Relaxed structures from a DFT study of Ti on Hf's site near the interface of amorphous HfO2 on amorphous SiO2

They can include metastable forms and reference structures, such as a clean host or a free molecule. Learned potentials proposed many of the starting structures, and made any amorphous part.

A periodic cell (Hf39O150Si35Ti, charge -3, net moment 1 μB), relaxed in r2SCAN:
225
Lattice="11 0 0 0 11 0 0 0 24.3671" pbc="T T T"
Ti 3.483 0.068 0.025
O 7.013 3.689 0.013
O 5.341 10.256 0.035
Si 8.026 2.419 0.185
Hf 7.997 7.343 0.184
O 1.149 3.406 0.549
O 0.662 8.993 0.471
O 7.123 1.295 0.97
Hf 4.23 7.637 1.037
O 9.329 2.87 1.051
Hf 10.596 4.737 1.214
O 6.18 8.001 1.246
O 2.028 0.245 1.526
O 8.722 5.826 1.461
O 8.902 8.645 1.461
Hf 7.311 10.096 1.487
Hf 0.068 10.627 1.502
O 4.224 1.163 1.695
O 9.126 0.13 1.984
Hf 2.456 2.308 1.952
O 0.627 5.991 2.35
O 3.14 8.868 2.425
O 3.36 6.501 2.487
O 4.293 3.435 2.597
Hf 5.772 1.996 2.74
O 5.82 10.826 2.809
O 0.226 1.442 2.852
O 7.443 3.096 2.958
O 0.234 9.158 2.991
Hf 3.684 10.664 3.038
Hf 9.268 1.924 3.059
O 9.877 4.141 3.215
O 1.606 3.584 3.346
Hf 7.935 5.038 3.286
Hf 1.696 7.686 3.412
Hf 9.376 8.366 3.422
O 7.564 9.272 3.4
O 5.977 5.606 3.559
O 2.731 1.245 3.847
Hf 4.043 5.114 3.751
O 8.147 0.681 4.306
Hf 0.399 5.027 4.344
O 8.348 6.794 4.393
O 10.855 7.091 4.45
O 5.513 1.547 4.702
O 2.196 5.97 4.705
Hf 6.467 10.244 4.793
Hf 1.187 2.025 4.862
O 4.404 10.051 4.86
O 10.008 2.347 5.102
O 2.139 8.688 5.128
O 9.463 9.145 5.333
O 3.957 3.859 5.402
O 7.621 4.431 5.431
O 6.099 8.322 5.447
O 0.312 0.222 5.46
Hf 6.574 6.346 5.547
O 4.471 6.354 5.545
O 1.291 3.848 5.822
Hf 9.241 0.305 5.965
O 10.172 5.268 6.071
Hf 4.076 8.394 6.129
Hf 9.779 7.283 6.221
Hf 4.472 2.137 6.324
O 2.464 1.593 6.534
Hf 9.049 3.581 6.495
Hf 2.774 5.11 6.622
O 7.314 10.617 6.617
Hf 0.982 9.841 6.71
O 8.418 1.769 7.107
O 7.998 6.751 7.084
O 0.413 7.922 7.235
O 2.831 9.66 7.394
O 4.903 0.454 7.479
O 3.209 6.95 7.547
O 5.939 2.788 7.622
O 9.935 10.217 7.589
O 5.087 8.691 7.91
O 0.037 2.934 8.032
O 3.416 3.593 7.973
O 1.267 5.453 8.067
Hf 6.819 0.878 8.161
O 5.756 5.659 8.191
O 1.022 0.208 8.379
Hf 1.809 2.044 8.419
O 8.81 4.153 8.448
Hf 1.683 7.362 8.837
Hf 7.754 5.91 8.93
Hf 4.022 10.28 8.952
Hf 5.099 3.915 9.234
Hf 10.837 4.539 9.204
O 9.734 6.374 9.342
Hf 4.887 7.293 9.312
O 3.344 1.207 9.512
Hf 10.285 10.598 9.511
O 8.456 0.982 9.581
O 6.127 10.371 9.561
O 3.193 8.454 9.715
O 0.442 8.837 9.721
O 6.934 7.486 9.828
O 3.739 5.75 9.977
O 5.965 2.091 10.076
O 6.906 4.485 10.194
O 1.417 3.501 10.283
Hf 8.01 2.763 10.498
O 1.049 6.215 10.542
O 9.076 9.187 10.574
O 0.044 0.895 10.789
O 9.849 3.597 10.868
Hf 10.375 7.569 10.928
Hf 7.091 9.287 10.918
O 4.019 3.581 11.041
O 5.161 8.272 11.314
O 3.923 10.534 11.28
Hf 4.256 1.611 11.369
Hf 2.574 4.988 11.424
Hf 0.302 2.512 11.788
O 8.995 6.562 12.057
Si 4.204 9.244 12.197
O 7.315 10.761 12.195
O 2.408 1.819 12.328
O 7.925 2.29 12.385
O 0.326 7.926 12.613
O 5.467 1.519 12.93
Si 7.023 1.1 13.028
O 0.969 4.255 12.961
O 3.434 5.834 13.033
O 7.269 8.175 13.048
O 2.941 8.626 13.011
Si 8.401 7.051 13.442
O 5.179 9.703 13.452
O 0.293 1.763 13.676
Si 1.84 1.362 13.794
O 2.006 10.799 14.028
Si 0.058 7.595 14.148
Si 6.141 8.638 14.168
O 9.588 4.116 14.306
O 7.703 5.894 14.334
Si 0.193 4.519 14.383
Si 4.29 6.007 14.371
O 5.326 7.274 14.424
O 9.467 7.817 14.413
Si 2.34 9.285 14.372
O 7.475 0.862 14.578
O 5.068 4.596 14.628
O 0.389 6.099 14.626
O 2.733 2.147 14.882
O 1.027 8.578 14.984
Si 8.401 4.74 15.231
O 6.993 9.353 15.359
O 3.433 9.263 15.571
O 0.674 3.838 15.774
O 7.206 3.794 15.832
O 3.441 6.256 15.757
Si 7.626 10.822 15.777
Si 5.582 3.901 15.998
O 4.895 2.454 16.285
O 9.158 10.848 16.348
Si 3.344 1.992 16.36
O 9.189 5.382 16.492
O 3.064 0.5 16.882
O 0.248 1.425 16.859
Si 3.349 9.933 17.032
O 6.772 0.311 17.06
Si 0.844 2.94 17.092
O 5.047 4.821 17.247
Si 4.182 6.207 17.202
O 2.446 2.906 17.362
O 5.289 7.368 17.43
Si 9.961 0.663 17.505
O 4.734 9.854 17.781
Si 8.929 5.742 18.037
O 2.33 9.085 17.951
O 9.089 1.847 18.23
O 7.592 6.575 18.15
Si 6.144 10.402 18.221
O 0.107 3.494 18.436
O 3.081 6.499 18.353
O 7.017 9.067 18.511
O 10.152 6.603 18.615
Si 6.428 7.557 18.567
O 10.38 10.664 18.71
O 8.677 4.378 18.856
Si 2.596 7.907 19.044
Si 9.652 3.122 19.076
O 5.943 0.264 19.547
O 1.222 7.632 19.769
Si 10.683 7.284 19.981
O 5.912 7.177 20.051
O 3.666 8.44 20.144
Si 9.881 10.276 20.217
O 9.909 8.668 20.314
O 8.362 10.756 20.457
Si 6.978 0.525 20.748
O 9.671 2.858 20.68
O 7.197 2.111 20.79
Si 4.735 7.641 21.081
O 10.53 6.246 21.201
O 10.804 0.026 21.303
Si 8.349 2.867 21.637
O 3.94 6.374 21.671
O 7.785 4.336 21.962
O 6.306 0.032 22.109
O 5.392 8.595 22.208
O 1.098 2.04 22.477
O 5.16 4.287 22.628
Si 0.533 0.507 22.674
O 2.535 4.322 22.73
O 1.071 7.685 22.673
Si 10.728 6.723 22.761
O 1.79 10.412 22.844
Si 3.871 5.26 22.865
O 8.551 2.06 23.033
Si 6.662 4.654 23.112
Si 6.123 9.759 23.088
O 9.417 7.508 23.203
Si 1.928 3.019 23.495
O 6.764 6.187 23.485
Si 1.633 8.897 23.595
O 10.876 5.467 23.759
O 7.527 9.335 23.773
O 10.704 0.425 24.024
O 3.177 8.729 24.044
O 3.075 2.124 24.181
O 3.958 6.017 24.271

A periodic cell (Hf39O150Si35Ti, charge -3, net moment 1 μB), relaxed in r2SCAN:
225
Lattice="11 0 0 0 11 0 0 0 24.3671" pbc="T T T"
Ti 3.471 0.066 0.025
O 7.015 3.712 0.017
O 5.333 10.257 0.037
Si 8.019 2.434 0.187
Hf 7.986 7.371 0.157
O 1.132 3.413 0.54
O 0.655 8.988 0.459
O 7.11 1.313 0.966
Hf 4.225 7.641 1.029
O 9.319 2.891 1.059
Hf 10.608 4.736 1.208
O 6.176 7.99 1.235
O 8.901 8.658 1.445
O 2.013 0.234 1.518
O 8.676 5.846 1.482
Hf 7.306 10.114 1.48
Hf 0.049 10.619 1.491
O 4.204 1.161 1.706
O 9.11 0.144 1.963
Hf 2.423 2.29 1.954
O 0.637 5.985 2.333
O 3.126 8.874 2.404
O 3.389 6.51 2.502
O 4.278 3.446 2.589
Hf 5.755 1.998 2.745
O 0.215 1.442 2.823
O 5.815 10.828 2.802
O 7.428 3.107 2.961
O 0.207 9.144 2.973
Hf 3.676 10.66 3.045
Hf 9.262 1.926 3.057
O 9.831 4.199 3.225
Hf 7.915 5.047 3.247
O 1.565 3.575 3.338
Hf 1.686 7.697 3.401
Hf 9.351 8.336 3.405
O 7.551 9.26 3.379
O 6 5.567 3.664
O 2.71 1.238 3.844
Hf 4.03 5.101 3.762
O 8.145 0.68 4.282
Hf 0.404 5.021 4.351
O 8.313 6.749 4.367
O 10.841 7.083 4.425
O 5.489 1.549 4.69
O 2.196 5.972 4.695
O 4.417 10.025 4.847
Hf 6.467 10.222 4.785
Hf 1.184 2.014 4.887
O 10.023 2.366 5.07
O 2.128 8.696 5.095
O 9.436 9.129 5.293
O 3.913 3.849 5.38
O 7.648 4.467 5.447
O 6.1 8.259 5.418
O 0.305 0.212 5.454
O 4.479 6.311 5.593
Hf 6.535 6.332 5.687
O 1.274 3.852 5.817
Hf 9.235 0.285 5.95
O 10.183 5.288 6.067
Hf 4.022 8.384 6.12
Hf 9.804 7.299 6.222
Hf 4.463 2.137 6.342
O 2.444 1.591 6.546
Hf 9.082 3.588 6.51
O 7.315 10.616 6.579
Hf 2.754 5.096 6.653
Hf 0.986 9.873 6.756
O 8.435 1.773 7.063
O 8.028 6.825 7.085
O 0.417 7.94 7.219
O 4.919 0.477 7.444
O 2.839 9.665 7.389
O 3.133 6.965 7.493
O 5.939 2.835 7.595
O 9.906 10.201 7.577
O 5.096 8.651 7.823
O 0.047 2.943 8.024
O 3.419 3.58 7.967
Hf 6.821 0.924 8.126
O 1.258 5.439 8.074
O 5.815 5.687 8.076
O 0.967 0.219 8.376
O 8.816 4.162 8.443
Hf 1.817 2.013 8.463
Hf 7.761 5.925 8.92
Hf 1.659 7.366 8.85
Hf 4.148 10.187 8.967
Hf 5.106 3.946 9.232
Hf 10.842 4.529 9.222
O 9.749 6.376 9.333
Hf 4.899 7.346 9.351
O 3.338 1.149 9.528
O 6.27 10.454 9.467
Hf 10.223 10.611 9.517
O 8.499 1.058 9.552
O 3.156 8.415 9.711
O 0.404 8.841 9.703
O 3.785 5.713 9.947
O 6.947 7.469 9.851
O 5.966 2.116 10.049
O 6.897 4.517 10.176
O 1.425 3.479 10.282
Hf 7.998 2.776 10.513
O 1.054 6.207 10.549
O 9.028 9.194 10.576
O 0.047 0.87 10.796
O 9.851 3.588 10.878
Hf 10.34 7.59 10.926
Hf 7.003 9.275 10.88
O 4.015 3.562 11.032
O 4.071 10.477 11.278
Hf 4.249 1.587 11.352
Hf 2.597 4.99 11.414
O 5.151 8.137 11.463
Hf 0.306 2.493 11.789
O 8.989 6.548 12.055
O 7.26 10.75 12.167
O 2.411 1.761 12.328
Si 4.236 9.204 12.257
O 7.912 2.269 12.388
O 0.304 7.94 12.607
O 5.45 1.526 12.929
Si 6.998 1.079 13.019
O 0.991 4.23 12.954
O 3.448 5.831 13.029
O 2.919 8.653 13.03
O 7.285 8.174 13.084
Si 8.398 7.032 13.445
O 5.177 9.69 13.528
O 0.296 1.769 13.684
Si 1.841 1.355 13.808
Si 0.057 7.577 14.14
O 1.974 10.8 14.096
Si 6.159 8.617 14.203
O 9.601 4.101 14.304
O 7.7 5.861 14.322
Si 0.208 4.501 14.372
Si 4.299 5.995 14.373
O 9.469 7.772 14.43
Si 2.321 9.282 14.401
O 5.341 7.252 14.462
O 7.46 0.828 14.567
O 5.069 4.578 14.63
O 0.413 6.081 14.597
O 2.74 2.152 14.883
O 1.012 8.557 14.995
Si 8.408 4.72 15.224
O 7.01 9.326 15.402
O 3.413 9.242 15.598
O 0.682 3.836 15.776
O 7.214 3.776 15.834
O 3.439 6.237 15.757
Si 7.627 10.809 15.78
Si 5.59 3.892 16
O 4.901 2.447 16.297
O 9.163 10.857 16.342
Si 3.349 1.992 16.362
O 9.189 5.372 16.487
O 3.065 0.502 16.888
O 0.254 1.427 16.867
Si 3.343 9.934 17.046
O 6.781 0.309 17.067
Si 0.85 2.942 17.095
O 5.059 4.82 17.247
Si 4.184 6.202 17.199
O 2.452 2.906 17.367
O 5.287 7.366 17.437
Si 9.961 0.666 17.503
O 4.733 9.852 17.786
Si 8.93 5.739 18.029
O 2.322 9.098 17.976
O 9.092 1.849 18.235
O 7.597 6.577 18.151
Si 6.144 10.401 18.221
O 0.112 3.497 18.439
O 3.082 6.499 18.35
O 7.014 9.066 18.527
O 10.156 6.599 18.607
Si 6.429 7.554 18.57
O 10.368 10.661 18.707
O 8.681 4.381 18.86
Si 2.595 7.903 19.047
Si 9.656 3.126 19.076
O 5.942 0.266 19.548
O 1.226 7.616 19.778
Si 10.683 7.278 19.973
O 5.915 7.169 20.057
O 3.666 8.434 20.149
Si 9.875 10.271 20.212
O 9.911 8.664 20.309
O 8.357 10.749 20.472
Si 6.975 0.525 20.747
O 9.673 2.862 20.682
O 7.199 2.111 20.793
Si 4.736 7.637 21.08
O 10.52 6.243 21.198
O 10.802 0.024 21.295
Si 8.349 2.871 21.634
O 3.941 6.373 21.677
O 7.779 4.339 21.957
O 6.292 0.043 22.11
O 5.39 8.595 22.209
O 1.093 2.039 22.472
O 5.155 4.285 22.634
Si 0.528 0.505 22.665
O 2.528 4.323 22.733
O 1.069 7.677 22.669
Si 10.714 6.734 22.75
O 1.786 10.411 22.839
Si 3.867 5.26 22.868
O 8.549 2.075 23.038
Si 6.659 4.661 23.105
Si 6.109 9.768 23.083
O 9.41 7.535 23.183
Si 1.921 3.017 23.49
O 6.764 6.196 23.471
Si 1.629 8.895 23.586
O 10.833 5.485 23.767
O 7.517 9.349 23.768
O 10.696 0.424 24.015
O 3.173 8.728 24.032
O 3.058 2.122 24.189
O 3.95 6.014 24.277

A periodic cell (Hf39O150Si35Ti, charge -2), relaxed in r2SCAN:
225
Lattice="11 0 0 0 11 0 0 0 24.3671" pbc="T T T"
O 7.026 3.721 0.051
Ti 3.521 10.998 0.139
Si 8.028 2.439 0.194
Hf 7.982 7.402 0.162
O 0.614 8.973 0.488
O 1.15 3.423 0.565
O 7.118 1.313 0.972
O 9.323 2.889 1.082
Hf 4.184 7.694 1.093
Hf 10.609 4.734 1.222
O 6.132 8.101 1.246
O 1.996 0.221 1.482
O 8.669 5.866 1.502
O 8.888 8.667 1.474
Hf 7.308 10.122 1.502
Hf 0.018 10.604 1.519
O 4.208 1.18 1.657
O 9.093 0.139 1.998
Hf 2.427 2.296 1.959
O 0.621 5.969 2.376
O 3.372 6.476 2.518
O 3.02 8.814 2.498
O 4.258 3.433 2.61
Hf 5.744 1.982 2.745
O 5.822 10.84 2.793
O 0.195 1.404 2.856
O 7.406 3.095 2.978
O 0.176 9.121 3.014
Hf 3.657 10.623 2.966
Hf 9.248 1.921 3.082
O 9.809 4.188 3.246
Hf 7.901 5.036 3.235
O 1.532 3.552 3.348
Hf 1.642 7.649 3.447
Hf 9.327 8.316 3.438
O 7.54 9.259 3.414
O 5.989 5.573 3.656
O 2.707 1.222 3.805
Hf 4.028 5.096 3.767
O 8.132 0.674 4.315
Hf 0.382 4.975 4.39
O 8.284 6.727 4.389
O 10.804 7.037 4.469
O 5.487 1.513 4.705
O 2.178 5.935 4.727
O 4.403 9.97 4.814
Hf 6.44 10.228 4.794
Hf 1.184 1.977 4.872
O 10.01 2.359 5.094
O 2.093 8.645 5.177
O 9.437 9.095 5.337
O 3.942 3.838 5.401
O 0.288 0.193 5.463
O 7.609 4.442 5.458
O 6.104 8.261 5.475
O 4.468 6.317 5.591
Hf 6.529 6.326 5.673
O 1.29 3.808 5.837
Hf 9.222 0.264 5.971
O 10.167 5.239 6.118
Hf 4.027 8.388 6.131
Hf 4.462 2.116 6.336
Hf 9.791 7.258 6.26
O 2.456 1.559 6.533
Hf 9.029 3.557 6.516
O 7.296 10.588 6.61
Hf 2.763 5.081 6.651
Hf 0.969 9.825 6.728
O 8.415 1.735 7.102
O 8.005 6.772 7.106
O 0.409 7.9 7.254
O 2.826 9.657 7.399
O 4.898 0.43 7.473
O 3.181 6.938 7.541
O 5.943 2.77 7.61
O 9.921 10.183 7.591
O 5.073 8.663 7.891
O 0.021 2.913 8.027
O 3.419 3.56 7.968
O 1.269 5.426 8.078
O 5.791 5.661 8.108
Hf 6.809 0.86 8.167
O 1.002 0.197 8.376
Hf 1.796 2.023 8.432
O 8.788 4.12 8.467
Hf 7.767 5.905 8.949
Hf 1.678 7.345 8.853
Hf 4.023 10.265 8.963
Hf 5.105 3.9 9.23
Hf 10.834 4.511 9.206
O 9.75 6.358 9.323
Hf 4.886 7.28 9.31
O 3.338 1.182 9.509
Hf 10.272 10.587 9.518
O 8.452 0.973 9.575
O 6.12 10.349 9.552
O 3.196 8.432 9.711
O 0.446 8.83 9.716
O 6.926 7.468 9.827
O 3.772 5.711 9.947
O 5.966 2.08 10.055
O 6.884 4.491 10.188
O 1.417 3.478 10.269
Hf 8.012 2.762 10.481
O 1.066 6.205 10.551
O 9.072 9.165 10.562
O 0.043 0.886 10.781
O 9.851 3.589 10.867
Hf 10.383 7.561 10.929
Hf 7.09 9.27 10.925
O 4.023 3.558 11.024
O 5.156 8.255 11.303
O 3.923 10.515 11.277
Hf 4.255 1.591 11.375
Hf 2.585 4.965 11.425
Hf 0.302 2.498 11.795
O 9.006 6.543 12.039
Si 4.208 9.227 12.2
O 7.328 10.762 12.163
O 2.413 1.814 12.323
O 7.932 2.291 12.364
O 0.322 7.961 12.601
O 5.483 1.506 12.918
O 0.988 4.247 12.944
Si 7.043 1.095 13.011
O 3.458 5.819 13.011
O 7.28 8.16 13.018
O 2.952 8.609 13.02
Si 8.41 7.035 13.425
O 5.2 9.692 13.437
O 0.303 1.752 13.675
Si 1.853 1.358 13.797
O 2.035 10.796 14.016
Si 0.063 7.61 14.136
Si 6.162 8.625 14.154
O 9.61 4.12 14.296
O 7.711 5.881 14.314
Si 0.213 4.529 14.369
Si 4.308 5.995 14.356
O 5.343 7.263 14.405
O 9.469 7.81 14.396
Si 2.353 9.282 14.378
O 7.528 0.844 14.544
O 5.084 4.584 14.614
O 0.412 6.111 14.584
O 2.745 2.152 14.876
O 1.027 8.59 14.98
Si 8.416 4.736 15.221
O 7.033 9.334 15.329
O 3.443 9.26 15.576
O 3.455 6.252 15.737
O 7.223 3.786 15.819
O 0.703 3.868 15.763
Si 7.656 10.808 15.751
Si 5.598 3.897 15.99
O 4.905 2.454 16.281
Si 3.353 1.996 16.358
O 9.171 10.843 16.365
O 9.197 5.393 16.48
O 0.253 1.458 16.822
O 3.06 0.503 16.872
O 6.75 0.303 16.989
Si 3.344 9.936 17.036
Si 0.858 2.963 17.081
O 5.069 4.829 17.231
Si 4.197 6.211 17.184
O 2.458 2.915 17.356
O 5.298 7.379 17.411
Si 9.997 0.672 17.498
O 4.719 9.862 17.806
O 2.319 9.082 17.945
Si 8.931 5.744 18.027
O 7.604 6.593 18.143
Si 6.144 10.42 18.179
O 9.12 1.837 18.251
O 3.095 6.5 18.334
O 0.116 3.512 18.425
Si 6.436 7.574 18.549
O 7.016 9.088 18.494
O 10.157 6.591 18.624
O 10.487 10.683 18.688
O 8.673 4.374 18.835
Si 2.598 7.9 19.03
Si 9.666 3.135 19.075
O 5.989 0.345 19.468
O 1.238 7.602 19.773
O 5.921 7.195 20.038
Si 10.692 7.287 19.977
O 3.662 8.439 20.134
Si 9.943 10.297 20.177
O 9.94 8.688 20.293
O 8.43 10.817 20.334
Si 7.048 0.571 20.647
O 9.692 2.914 20.69
O 7.233 2.156 20.77
Si 4.735 7.641 21.059
O 10.527 6.274 21.223
O 10.822 0.024 21.319
Si 8.364 2.912 21.639
O 3.951 6.367 21.655
O 6.418 0.006 21.991
O 7.773 4.368 21.987
O 5.377 8.598 22.202
O 1.053 2.062 22.505
Si 0.506 0.525 22.704
O 5.148 4.31 22.7
O 1.092 7.693 22.701
O 2.544 4.319 22.774
Si 10.725 6.756 22.774
Si 3.86 5.296 22.886
O 1.772 10.447 22.921
O 8.557 2.104 23.041
Si 6.133 9.8 22.997
Si 6.659 4.675 23.145
O 9.418 7.558 23.21
Si 1.927 3.007 23.508
O 6.757 6.208 23.526
Si 1.601 8.925 23.625
O 10.837 5.508 23.796
O 7.483 9.365 23.786
O 10.657 0.42 24.046
O 3.152 8.849 24.121
O 3.031 2.059 24.203
O 5.296 10.437 24.212
O 3.909 6.12 24.258

A periodic cell (Hf39O150Si35Ti, charge -1, net moment 1 μB), relaxed in r2SCAN:
225
Lattice="11 0 0 0 11 0 0 0 24.3671" pbc="T T T"
Ti 3.345 0.021 0.107
O 6.991 3.684 0.052
Si 7.969 2.383 0.184
Hf 7.983 7.374 0.154
O 0.703 8.819 0.506
O 1.158 3.333 0.567
O 7.013 1.257 0.932
Hf 4.263 7.617 0.931
O 9.28 2.826 1.069
O 1.743 0.293 1.187
Hf 10.591 4.67 1.155
O 6.191 8.038 1.239
O 8.981 8.692 1.41
Hf 10.899 10.484 1.377
O 8.683 5.829 1.475
Hf 7.276 10.082 1.502
O 4.017 0.885 1.858
O 9.028 0.144 1.968
Hf 2.29 2.13 2.018
O 3.191 9.008 2.139
O 0.642 5.903 2.298
O 4.198 3.358 2.542
O 3.435 6.567 2.472
Hf 5.667 1.929 2.695
O 0.178 1.388 2.836
O 5.814 10.758 2.909
O 7.379 3.02 2.967
O 0.22 9.155 2.976
Hf 9.249 1.887 3.073
O 9.83 4.135 3.222
Hf 7.916 4.974 3.203
Hf 1.735 7.692 3.233
O 7.566 9.155 3.337
O 1.545 3.472 3.397
Hf 9.38 8.299 3.396
Hf 3.697 10.441 3.424
O 6.001 5.505 3.644
Hf 4.033 5.059 3.691
O 2.552 1.012 3.881
O 8.167 0.608 4.342
Hf 0.415 5.015 4.316
O 8.359 6.674 4.326
O 10.931 7.119 4.414
O 5.409 1.652 4.647
O 2.222 5.967 4.621
O 2.635 8.746 4.668
Hf 6.642 10.121 4.838
Hf 1.145 1.99 4.95
O 10.015 2.311 5.131
O 4.641 10.153 5.165
O 3.899 3.856 5.349
O 9.324 9.105 5.311
O 7.662 4.419 5.449
O 6.153 8.188 5.451
O 0.302 0.166 5.619
O 4.508 6.278 5.589
Hf 6.573 6.239 5.672
O 1.284 3.866 5.821
Hf 9.219 0.322 6.033
O 10.199 5.293 6.023
Hf 4.123 8.358 6.139
Hf 9.855 7.304 6.202
Hf 4.475 2.169 6.332
Hf 9.111 3.603 6.545
O 2.443 1.615 6.588
Hf 2.768 5.142 6.587
O 7.315 10.633 6.684
O 8.406 1.812 7.133
O 8.069 6.792 7.059
O 0.479 8.031 7.146
Hf 0.868 10.069 7.139
O 2.8 9.693 7.385
O 4.907 0.529 7.532
O 3.186 6.999 7.482
O 5.938 2.858 7.593
O 9.851 10.296 7.724
O 3.433 3.663 7.95
O 5.102 8.732 7.909
O 0.027 3.022 8.006
O 1.266 5.503 8.034
O 5.84 5.745 8.081
Hf 6.8 0.951 8.21
Hf 1.848 2.216 8.473
O 8.822 4.228 8.461
O 0.927 0.418 8.637
Hf 1.687 7.412 8.8
Hf 7.803 6.007 8.931
Hf 4.042 10.317 8.954
Hf 5.131 3.983 9.228
Hf 10.84 4.609 9.22
O 9.793 6.467 9.284
Hf 4.918 7.343 9.33
O 3.342 1.254 9.5
O 8.457 1.084 9.63
O 0.435 8.92 9.624
O 6.127 10.426 9.59
O 3.204 8.463 9.689
Hf 10.143 10.749 9.692
O 6.954 7.563 9.82
O 3.814 5.759 9.927
O 5.982 2.173 10.05
O 6.902 4.591 10.182
O 1.41 3.524 10.266
O 1.089 6.261 10.508
Hf 7.997 2.872 10.558
O 9.075 9.244 10.644
O 9.854 3.679 10.883
Hf 10.419 7.646 10.909
O 4.015 3.618 11.011
Hf 7.075 9.333 10.983
O 10.876 0.89 11.085
O 5.149 8.306 11.299
O 3.911 10.562 11.259
Hf 4.218 1.649 11.375
Hf 2.607 5.043 11.428
Hf 0.293 2.596 11.865
O 9.002 6.621 11.959
Si 4.197 9.281 12.197
O 7.349 10.856 12.181
O 2.39 1.869 12.328
O 7.871 2.402 12.428
O 0.362 7.93 12.592
O 5.441 1.548 12.906
Si 7.005 1.166 13.046
O 1.029 4.336 12.962
O 3.49 5.893 12.989
O 7.277 8.206 13.008
O 2.941 8.674 13.015
Si 8.414 7.064 13.37
O 5.214 9.732 13.416
Si 1.859 1.42 13.825
O 0.328 1.891 13.753
O 1.996 10.85 14.005
Si 0.074 7.626 14.137
O 7.721 5.884 14.226
Si 6.165 8.666 14.159
O 9.643 4.159 14.269
O 9.473 7.823 14.348
Si 0.243 4.567 14.405
Si 4.32 6.036 14.356
O 5.357 7.303 14.415
Si 2.333 9.341 14.376
O 7.43 0.912 14.589
O 5.074 4.611 14.596
O 0.431 6.147 14.64
O 2.794 2.178 14.885
O 1.006 8.644 14.965
Si 8.417 4.758 15.17
O 7.029 9.383 15.328
O 3.431 9.309 15.562
O 3.451 6.284 15.723
O 7.223 3.812 15.768
O 0.71 3.889 15.797
Si 7.644 10.856 15.769
Si 5.602 3.918 15.969
O 4.937 2.466 16.281
O 9.191 10.914 16.28
Si 3.384 2.015 16.377
O 9.169 5.419 16.438
O 3.079 0.526 16.893
O 0.285 1.458 16.857
Si 3.356 9.955 17.041
O 6.813 0.295 17.078
Si 0.88 2.971 17.109
O 5.06 4.844 17.208
Si 4.177 6.219 17.18
O 2.484 2.937 17.366
O 5.271 7.386 17.427
Si 9.987 0.687 17.473
O 4.746 9.867 17.776
O 2.337 9.093 17.947
Si 8.915 5.745 17.992
O 7.565 6.554 18.136
O 9.126 1.853 18.236
Si 6.16 10.393 18.228
O 3.061 6.492 18.32
O 0.141 3.51 18.456
O 10.139 6.619 18.548
O 7.009 9.048 18.547
Si 6.412 7.539 18.57
O 10.359 10.627 18.64
O 8.698 4.38 18.82
Si 2.576 7.893 19.024
Si 9.677 3.136 19.077
O 5.964 0.275 19.542
O 1.199 7.612 19.747
Si 10.654 7.274 19.926
O 5.882 7.127 20.045
O 3.636 8.399 20.15
Si 9.887 10.261 20.156
O 9.881 8.654 20.281
O 8.396 10.79 20.471
Si 6.997 0.544 20.735
O 9.677 2.883 20.689
O 7.198 2.134 20.797
O 10.456 6.212 21.134
Si 4.707 7.595 21.07
O 10.892 10.985 21.194
Si 8.354 2.881 21.641
O 3.922 6.332 21.697
O 7.809 4.351 22.009
O 6.303 0.043 22.091
O 5.391 8.559 22.187
Si 0.475 0.393 22.646
O 1.075 1.922 22.591
O 5.181 4.252 22.615
O 0.99 7.619 22.612
Si 10.645 6.673 22.689
O 2.559 4.21 22.758
Si 3.874 5.193 22.865
O 1.756 10.336 22.909
O 8.525 2.061 23.042
Si 6.047 9.777 23.04
Si 6.662 4.642 23.134
O 9.357 7.494 23.148
Si 1.967 2.911 23.53
O 6.74 6.172 23.549
Si 1.599 8.774 23.56
O 10.778 5.426 23.724
O 7.422 9.375 23.812
O 10.484 0.161 23.871
O 3.157 8.57 23.901
O 3.137 2.021 24.226
O 3.962 5.921 24.291
O 5.122 10.264 24.285
